Relaxed structures from a DFT study of a Si dangling bond (backed by two Si and one Ge, a model of the Pb1 centre) near the interface of SiO2 on Si0.75Ge0.25(001) strained to Si

They can include metastable forms and reference structures, such as a clean host or a free molecule. Learned potentials proposed many of the starting structures, and made any amorphous part.

A reaction's end (Ge20H6O69Si113, charge +1, net moment 1 μB), relaxed in r2SCAN:
208
Lattice="10.8886 0 0 0 10.8886 0 0.5327 0.1803 30.2467" pbc="T T T"
O 8.325 2.715 0.242
O 2.811 8.203 0.151
Si 4.399 4.113 0.631
Si 1.653 7.106 0.583
Si 3.934 9.324 0.62
Si 1.279 1.283 0.703
Si 7.447 7.382 0.749
Si 9.138 9.106 0.737
Si 7.249 1.569 0.752
Si 9.44 3.786 0.823
Si 2.808 5.42 1.835
Si 5.577 8.209 1.933
Si 2.827 0.047 1.961
Si 5.681 2.771 2.045
Si 8.317 5.53 1.955
Si 0.092 8.208 1.955
Si 8.29 10.855 2.085
Si 0.045 2.616 2.167
Si 4.198 6.781 3.246
Si 4.211 1.411 3.316
Si 1.496 4.08 3.307
Si 1.466 9.561 3.329
Si 6.996 4.157 3.385
Si 9.695 6.813 3.362
Si 6.847 9.559 3.395
Si 9.609 1.286 3.506
Si 2.865 8.18 4.639
Si 2.871 2.77 4.697
Ge 0.134 5.42 4.746
Ge 5.528 5.453 4.729
Si 8.291 8.195 4.695
Ge 5.503 0.029 4.777
Si 8.307 2.764 4.767
Ge 0.12 10.828 4.826
Ge 1.512 1.406 6.135
Si 4.185 4.088 6.143
Ge 1.529 6.843 6.114
Ge 6.936 6.849 6.128
Si 4.146 9.509 6.126
Ge 6.923 1.419 6.161
Si 9.655 4.071 6.164
Si 9.602 9.486 6.175
Si 11.008 2.739 7.54
Si 5.539 2.765 7.536
Si 8.293 5.44 7.505
Si 2.862 5.456 7.525
Si 5.536 8.203 7.512
Si 10.996 8.163 7.513
Si 2.837 10.885 7.515
Si 8.284 10.895 7.53
Si 4.176 1.389 8.86
Si 9.625 1.387 8.896
Si 1.509 4.077 8.879
Si 6.938 4.095 8.884
Si 4.194 6.844 8.894
Si 9.642 6.801 8.863
Si 1.467 9.526 8.867
Si 6.906 9.545 8.879
Ge 10.996 5.415 10.249
Si 8.287 8.172 10.202
Si 2.872 2.746 10.261
Si 8.283 2.754 10.278
Ge 5.553 5.444 10.275
Si 2.842 8.219 10.257
Ge 5.514 10.917 10.258
Ge 10.989 10.884 10.268
Ge 1.505 6.804 11.648
Si 9.572 9.515 11.611
Ge 1.525 1.374 11.672
Ge 6.866 1.434 11.694
Si 4.198 4.08 11.687
Si 9.659 4.064 11.676
Ge 6.954 6.849 11.676
Si 4.151 9.581 11.675
Si 11.017 2.712 13.038
Si 5.536 8.247 12.991
Si 10.957 8.174 12.954
Si 8.2 10.845 12.977
Si 8.296 5.394 13.054
Si 2.903 5.464 13.06
Si 2.853 10.916 13.141
Si 5.505 2.789 13.163
Si 9.6 1.284 14.252
Si 9.446 6.998 14.304
Si 1.42 9.447 14.337
Si 1.583 4.021 14.367
Si 4.269 6.887 14.376
Si 6.829 9.571 14.415
Si 6.954 4.129 14.5
Si 4.16 1.435 14.588
H 10.35 6.367 15.481
Si 10.896 10.768 15.6
Si 8.335 2.634 15.694
Si 2.807 8.151 15.707
Ge 5.779 5.741 15.835
Si 8.193 8.279 15.815
Ge 5.55 10.929 15.923
Si 3.01 2.99 15.989
Ge 0.417 5.149 16.074
O 1.032 0.948 16.311
Si 9.939 3.561 17.094
Si 4.262 4.597 17.115
Si 3.953 9.6 17.115
Si 9.431 9.752 17.101
Si 7.291 1.135 17.171
Si 1.925 6.594 17.225
Si 0.755 2.006 17.512
O 2.226 2.71 17.466
Ge 6.944 7.152 17.521
O 3.149 5.648 17.743
O 8.383 10.897 17.656
H 3.008 10.514 17.817
O 5.108 3.961 18.344
O 10.004 8.932 18.399
O 6.834 1.968 18.49
O 1.158 7.243 18.491
Si 5.349 8.559 18.632
O 0.346 1.135 18.803
Si 6.395 3.387 19.128
O 7.664 4.419 19.11
O 9.647 6.389 19.178
Si 10.656 7.673 19.197
Si 8.07 5.985 19.382
O 5.949 9.861 19.448
O 4.763 7.537 19.775
Si 10.961 1.227 20.398
O 5.912 3.145 20.63
O 9.37 1.19 20.747
O 11.031 8.15 20.687
O 0.73 2.613 20.866
O 4.687 0.827 20.992
O 7.77 6.284 20.955
Si 5.661 10.431 20.951
O 0.735 10.776 21.031
O 3.312 3.017 21.212
Si 4.581 7.688 21.388
Si 4.759 2.376 21.469
O 1.619 4.984 21.629
O 7.066 10.905 21.558
O 3.059 7.287 21.744
Si 10.947 9.442 21.664
Si 1.831 3.365 21.778
O 4.946 9.225 21.773
Si 8.614 0.271 21.866
O 9.369 9.728 21.905
O 5.559 6.697 22.193
Si 7.046 6.112 22.412
Si 2.355 6.082 22.567
O 7.007 4.562 22.887
O 5.234 2.542 23.007
O 0.803 9.146 23.05
O 8.738 0.998 23.29
O 1.577 2.812 23.269
O 3.507 5.256 23.347
O 7.754 6.981 23.577
O 1.361 6.68 23.682
Si 6.222 3.514 23.857
H 2.005 3.221 24.029
Si 0.687 8.043 24.225
O 10.045 7.726 24.533
Si 8.092 1.215 24.749
O 7.215 2.575 24.711
O 5.353 4.378 24.914
Si 3.928 5.127 24.896
Si 8.591 7.217 24.946
O 7.186 10.804 25.14
O 2.751 4.205 25.533
O 1.391 8.598 25.546
O 4.035 6.58 25.577
O 8.695 5.806 25.749
O 9.324 1.424 25.772
O 7.955 8.37 25.898
O 5.438 8.831 25.94
Si 6.881 9.559 26.145
H 2.833 10.606 26.097
O 0.756 2.697 26.38
Si 4.549 7.671 26.663
Si 2.161 9.445 26.687
Si 2.032 3.575 26.838
Si 10.161 2.24 26.881
O 9.357 3.612 27.22
Si 8.963 5.189 27.224
O 3.27 8.419 27.319
O 3.112 2.627 27.572
O 6.923 10.191 27.644
O 5.28 4.168 27.657
O 1.628 4.796 27.806
O 5.418 6.848 27.765
O 1.101 9.968 27.796
O 10.179 6.041 27.908
O 5.371 1.461 27.965
O 10.365 1.208 28.12
O 7.606 5.356 28.079
Si 4.563 2.831 28.248
Si 6.022 5.455 28.336
Si 6.152 0.245 28.711
Si 0.577 5.548 28.771
Si 11.024 10.777 28.808
O 9.906 9.757 29.407
O 1.375 6.754 29.496
O 5.1 10.211 29.53
H 7.695 7.333 29.561
O 7.221 0.945 29.695
O 4.411 3.123 29.838
O 10.913 4.478 29.842
O 5.757 5.376 29.942
H 2.327 2.402 29.951
O 0.949 0.336 30.129

A reaction's end (Ge20H6O69Si113, charge +1, net moment 1 μB), relaxed in HSE06:
208
Lattice="10.8886 0 0 0 10.8886 0 0.5327 0.1803 30.2467" pbc="T T T"
O 2.826 8.194 0.179
O 8.333 2.711 0.278
Si 4.417 4.126 0.624
Si 1.668 7.098 0.597
Si 3.947 9.317 0.635
Si 1.288 1.267 0.701
Si 9.155 9.107 0.744
Si 7.255 1.564 0.761
Si 9.451 3.78 0.845
Si 7.466 7.375 0.771
Si 2.832 5.42 1.856
Si 5.593 8.201 1.95
Si 2.826 0.031 1.977
Si 8.327 5.523 1.983
Si 0.102 8.201 1.97
Si 5.682 2.769 2.051
Si 8.3 10.848 2.099
Si 0.066 2.604 2.176
Si 4.216 1.403 3.316
Si 1.515 4.07 3.31
Si 4.213 6.78 3.258
Si 1.476 9.548 3.34
Si 7.001 4.147 3.391
Si 9.707 6.808 3.375
Si 6.862 9.55 3.404
Si 9.621 1.282 3.509
Si 2.883 2.759 4.713
Ge 5.54 5.45 4.748
Si 2.878 8.171 4.662
Si 8.305 8.188 4.715
Si 8.316 2.757 4.781
Ge 0.151 5.409 4.758
Ge 0.129 10.818 4.843
Ge 5.513 10.914 4.786
Ge 1.523 1.395 6.144
Si 4.197 4.079 6.15
Ge 1.542 6.831 6.127
Ge 6.95 6.84 6.143
Si 4.161 9.503 6.134
Ge 6.935 1.408 6.169
Si 9.67 4.061 6.17
Si 9.614 9.478 6.187
Si 2.876 5.444 7.547
Si 8.312 5.428 7.524
Si 5.546 8.196 7.532
Si 11.01 8.153 7.535
Si 2.851 10.872 7.535
Si 11.017 2.727 7.561
Si 5.553 2.76 7.552
Si 8.296 10.886 7.551
Si 4.188 1.384 8.863
Si 9.639 1.372 8.911
Si 1.519 4.068 8.888
Si 6.955 4.083 8.893
Si 4.207 6.833 8.904
Si 9.655 6.793 8.875
Si 1.483 9.513 8.881
Si 6.919 9.535 8.89
Si 8.297 8.161 10.221
Si 2.885 2.739 10.273
Si 8.3 2.746 10.297
Ge 5.578 5.441 10.292
Ge 11.008 5.406 10.274
Si 2.851 8.2 10.28
Ge 5.527 10.913 10.272
Ge 10.999 10.86 10.295
Si 9.597 9.473 11.639
Ge 1.536 1.37 11.675
Ge 6.889 1.419 11.704
Si 4.221 4.069 11.687
Si 9.656 4.066 11.698
Ge 1.516 6.793 11.677
Ge 6.978 6.833 11.695
Si 4.163 9.57 11.677
Si 11.038 2.719 13.044
Si 10.934 8.11 13.011
Si 5.552 8.238 12.996
Si 8.225 10.818 12.985
Si 2.916 5.429 13.07
Si 8.335 5.431 13.096
Si 2.859 10.904 13.137
Si 5.532 2.786 13.166
Si 9.607 1.289 14.239
Si 1.422 9.435 14.315
Si 1.554 4.054 14.397
Si 4.266 6.887 14.368
Si 6.875 9.527 14.422
Si 6.973 4.139 14.498
Si 9.64 6.804 14.492
Si 4.179 1.421 14.557
Si 10.892 10.755 15.582
Si 8.374 2.651 15.684
Si 2.807 8.159 15.698
Ge 11.09 5.413 15.799
Ge 5.771 5.749 15.842
Si 8.257 8.215 15.8
Si 3.014 2.973 15.943
Ge 5.576 10.917 15.899
O 1.055 0.892 16.301
Si 10.07 3.624 16.96
Si 7.298 1.168 17.14
Si 4.203 4.603 17.075
Si 1.811 6.574 17.114
Si 3.957 9.612 17.092
Si 9.408 9.755 17.08
Si 0.798 2.013 17.443
O 2.305 2.627 17.431
Ge 6.934 7.183 17.509
O 3.022 5.606 17.631
O 8.365 10.908 17.623
H 3.019 10.542 17.776
O 5.022 3.982 18.33
H 9.622 4.01 18.308
O 6.805 2.028 18.429
O 1.092 7.216 18.418
O 9.988 8.959 18.385
Si 5.334 8.577 18.623
O 11.183 1.24 18.766
Si 6.317 3.415 19.102
O 7.543 4.483 19.141
O 9.587 6.428 19.188
Si 10.628 7.681 19.158
Si 8.013 6.028 19.39
O 5.922 9.874 19.452
O 4.759 7.548 19.767
Si 10.916 1.267 20.358
O 5.834 3.12 20.594
O 11.044 8.169 20.637
O 9.331 1.212 20.731
O 0.671 2.635 20.884
O 4.642 0.807 21.012
O 7.75 6.327 20.971
Si 5.635 10.43 20.954
O 0.698 10.805 20.96
O 3.254 2.992 21.24
Si 4.571 7.689 21.376
Si 4.708 2.361 21.461
O 1.592 4.99 21.638
Si 10.931 9.466 21.596
O 7.039 10.914 21.558
O 3.05 7.282 21.725
Si 8.591 0.272 21.838
Si 1.779 3.372 21.79
O 4.934 9.22 21.777
O 9.351 9.734 21.839
O 5.54 6.706 22.201
Si 7.027 6.126 22.413
Si 2.332 6.097 22.555
O 6.98 4.571 22.874
O 5.211 2.544 22.987
O 0.775 9.185 22.995
O 8.731 0.961 23.282
O 1.511 2.839 23.286
O 3.47 5.272 23.354
O 7.734 6.972 23.597
O 1.341 6.724 23.656
Si 6.199 3.512 23.828
H 1.952 3.248 24.034
Si 0.668 8.094 24.175
O 10.03 7.777 24.507
Si 8.085 1.22 24.728
O 7.203 2.572 24.67
O 5.328 4.36 24.897
Si 3.917 5.129 24.886
Si 8.595 7.24 24.938
O 7.182 10.82 25.162
O 2.739 4.224 25.547
O 1.379 8.661 25.491
O 4.053 6.577 25.571
O 9.314 1.458 25.75
O 8.742 5.84 25.757
O 7.952 8.382 25.899
O 5.438 8.838 25.96
H 2.839 10.634 26.108
Si 6.88 9.569 26.151
O 0.758 2.697 26.396
Si 4.54 7.672 26.655
Si 2.15 9.461 26.657
Si 2.031 3.58 26.843
Si 10.152 2.249 26.867
O 9.363 3.628 27.222
Si 8.975 5.205 27.223
O 3.244 8.416 27.283
O 3.119 2.642 27.578
O 5.303 4.164 27.663
O 6.916 10.195 27.656
O 1.621 4.786 27.827
O 5.392 6.847 27.773
O 1.089 9.966 27.777
O 10.181 6.041 27.945
O 5.365 1.463 27.997
O 10.344 1.198 28.097
O 7.606 5.384 28.058
Si 4.567 2.841 28.253
Si 6.026 5.464 28.327
Si 6.155 0.247 28.723
Si 0.58 5.541 28.791
Si 11.02 10.779 28.787
O 9.92 9.758 29.42
O 1.391 6.736 29.523
H 7.718 7.312 29.586
O 5.115 10.213 29.559
O 7.224 0.946 29.709
O 4.406 3.149 29.84
O 10.92 4.481 29.873
O 5.777 5.38 29.938
H 2.377 2.391 29.981
O 0.954 0.354 30.099

A reaction's end (Ge20H6O69Si113, charge +1, net moment 1 μB), relaxed in HSE06:
208
Lattice="10.8886 0 0 0 10.8886 0 0.5327 0.1803 30.2467" pbc="T T T"
O 2.828 8.194 0.18
O 8.33 2.715 0.274
Si 4.418 4.12 0.64
Si 1.672 7.097 0.608
Si 3.947 9.317 0.647
Si 1.293 1.274 0.715
Si 7.257 1.566 0.772
Si 7.468 7.381 0.78
Si 9.159 9.107 0.76
Si 9.449 3.781 0.85
Si 2.832 5.42 1.855
Si 2.829 0.034 1.981
Si 8.33 5.527 1.981
Si 0.107 8.2 1.973
Si 5.594 8.205 1.953
Si 5.687 2.767 2.057
Si 8.301 10.852 2.101
Si 0.061 2.608 2.178
Si 4.217 1.405 3.325
Si 1.514 4.073 3.315
Si 4.214 6.781 3.264
Si 1.476 9.552 3.348
Si 7.004 4.153 3.396
Si 9.708 6.81 3.38
Si 6.862 9.555 3.41
Si 9.622 1.283 3.517
Si 2.884 2.765 4.707
Ge 5.54 5.45 4.741
Si 2.88 8.176 4.651
Si 8.305 8.193 4.707
Si 8.32 2.764 4.771
Ge 0.15 5.412 4.755
Ge 0.129 10.824 4.837
Ge 5.513 10.915 4.786
Ge 1.523 1.402 6.144
Ge 1.543 6.839 6.122
Ge 6.949 6.846 6.139
Si 4.157 9.504 6.136
Ge 6.938 1.419 6.163
Si 4.196 4.085 6.151
Si 9.667 4.065 6.172
Si 9.613 9.483 6.186
Si 11.018 2.734 7.549
Si 5.554 2.764 7.536
Si 8.307 5.435 7.51
Si 2.876 5.454 7.531
Si 5.545 8.199 7.519
Si 11.01 8.16 7.518
Si 2.845 10.877 7.522
Si 8.297 10.897 7.531
Si 4.188 1.389 8.848
Si 9.64 1.379 8.904
Si 1.519 4.079 8.877
Si 6.95 4.09 8.886
Si 4.204 6.839 8.901
Si 9.654 6.801 8.861
Si 1.478 9.518 8.877
Si 6.917 9.55 8.871
Si 2.89 2.747 10.243
Ge 11.011 5.421 10.25
Si 8.299 8.183 10.184
Ge 5.519 10.916 10.248
Si 8.299 2.754 10.274
Ge 5.569 5.441 10.278
Si 2.85 8.209 10.265
Ge 10.994 10.866 10.283
Si 9.586 9.481 11.628
Ge 1.55 1.375 11.651
Ge 6.878 1.427 11.68
Si 4.206 4.07 11.682
Si 9.661 4.076 11.67
Ge 1.51 6.808 11.667
Ge 6.974 6.863 11.652
Si 4.161 9.581 11.67
Si 11.054 2.732 13.002
Si 8.35 5.477 13.03
Si 10.935 8.135 12.996
Si 5.545 8.241 12.974
Si 8.196 10.824 12.961
Si 5.524 2.783 13.148
Si 2.9 5.434 13.056
Si 2.861 10.913 13.13
Si 9.635 1.271 14.174
Si 4.26 6.887 14.346
Si 1.412 9.458 14.321
Si 1.542 4.048 14.397
Si 6.953 4.214 14.407
Si 6.88 9.508 14.416
Si 9.647 6.818 14.467
Si 4.162 1.439 14.575
Si 8.526 2.849 15.476
Si 10.881 10.782 15.59
Si 2.772 8.123 15.67
Ge 11.077 5.428 15.795
Ge 5.768 5.76 15.821
Si 8.259 8.194 15.791
Ge 5.469 10.804 15.881
Si 2.98 2.979 15.958
H 7.519 1.891 16.219
O 0.986 0.962 16.324
Si 10.021 3.697 17.002
Si 4.223 4.586 17.053
Si 1.825 6.547 17.121
Si 3.887 9.527 17.121
Si 9.426 9.711 17.069
Si 7.065 0.86 17.384
Si 0.744 2.063 17.487
O 2.246 2.684 17.452
Ge 6.95 7.156 17.509
O 3.057 5.598 17.631
O 8.366 10.854 17.664
H 2.975 10.481 17.807
O 5.086 3.946 18.279
O 1.127 7.187 18.437
O 10.016 8.917 18.366
O 6.812 1.958 18.515
Si 5.344 8.55 18.618
O 11.155 1.255 18.79
Si 6.349 3.406 19.112
O 7.63 4.412 19.094
O 9.622 6.387 19.185
Si 10.655 7.651 19.163
Si 8.05 5.977 19.378
O 5.915 9.901 19.401
O 4.805 7.536 19.782
Si 10.921 1.275 20.388
O 5.84 3.181 20.603
O 11.05 8.162 20.637
O 9.338 1.225 20.762
O 0.69 2.64 20.901
Si 5.642 10.449 20.924
O 4.673 0.844 20.966
O 7.754 6.26 20.952
O 0.702 10.801 20.962
O 3.266 3.008 21.246
Si 4.598 7.696 21.389
Si 4.723 2.386 21.463
O 7.054 10.909 21.515
Si 10.936 9.459 21.599
O 1.606 5.002 21.653
O 3.079 7.283 21.729
O 4.936 9.244 21.743
Si 1.794 3.384 21.81
O 9.355 9.728 21.83
Si 8.597 0.266 21.851
O 5.583 6.739 22.22
Si 7.056 6.115 22.42
Si 2.355 6.105 22.571
O 6.982 4.567 22.892
O 5.232 2.535 22.986
O 0.781 9.184 22.994
O 8.716 0.939 23.297
O 1.532 2.843 23.3
O 3.496 5.278 23.361
O 7.799 6.964 23.575
O 1.367 6.74 23.665
Si 6.207 3.505 23.849
H 1.948 3.257 24.061
Si 0.692 8.107 24.193
O 10.06 7.784 24.539
O 7.21 2.564 24.682
Si 8.085 1.207 24.752
O 5.325 4.343 24.91
Si 3.919 5.123 24.903
Si 8.62 7.236 24.947
O 7.176 10.812 25.175
O 2.73 4.219 25.542
O 1.419 8.696 25.483
O 4.058 6.568 25.586
O 9.325 1.448 25.754
O 8.752 5.834 25.757
O 7.952 8.377 25.888
O 5.439 8.826 25.97
Si 6.879 9.559 26.168
H 2.878 10.643 26.162
O 0.764 2.692 26.401
Si 4.545 7.662 26.676
Si 2.171 9.47 26.685
Si 10.16 2.243 26.879
Si 2.035 3.576 26.854
O 9.366 3.621 27.216
Si 8.985 5.201 27.23
O 3.248 8.403 27.3
O 3.133 2.641 27.573
O 5.314 4.159 27.667
O 6.92 10.186 27.667
O 1.628 4.785 27.829
O 5.401 6.838 27.785
O 1.088 9.963 27.783
O 10.194 6.037 27.938
O 5.372 1.457 27.997
O 10.348 1.193 28.103
O 7.615 5.383 28.058
Si 4.578 2.836 28.261
Si 6.036 5.455 28.343
Si 6.158 0.243 28.737
Si 0.587 5.54 28.801
Si 11.025 10.777 28.804
O 9.925 9.758 29.431
O 1.396 6.734 29.528
H 7.721 7.322 29.594
O 5.114 10.21 29.564
O 7.228 0.946 29.714
O 4.412 3.146 29.844
O 10.918 4.475 29.869
O 5.788 5.369 29.948
H 2.378 2.4 29.992
O 0.966 0.359 30.102
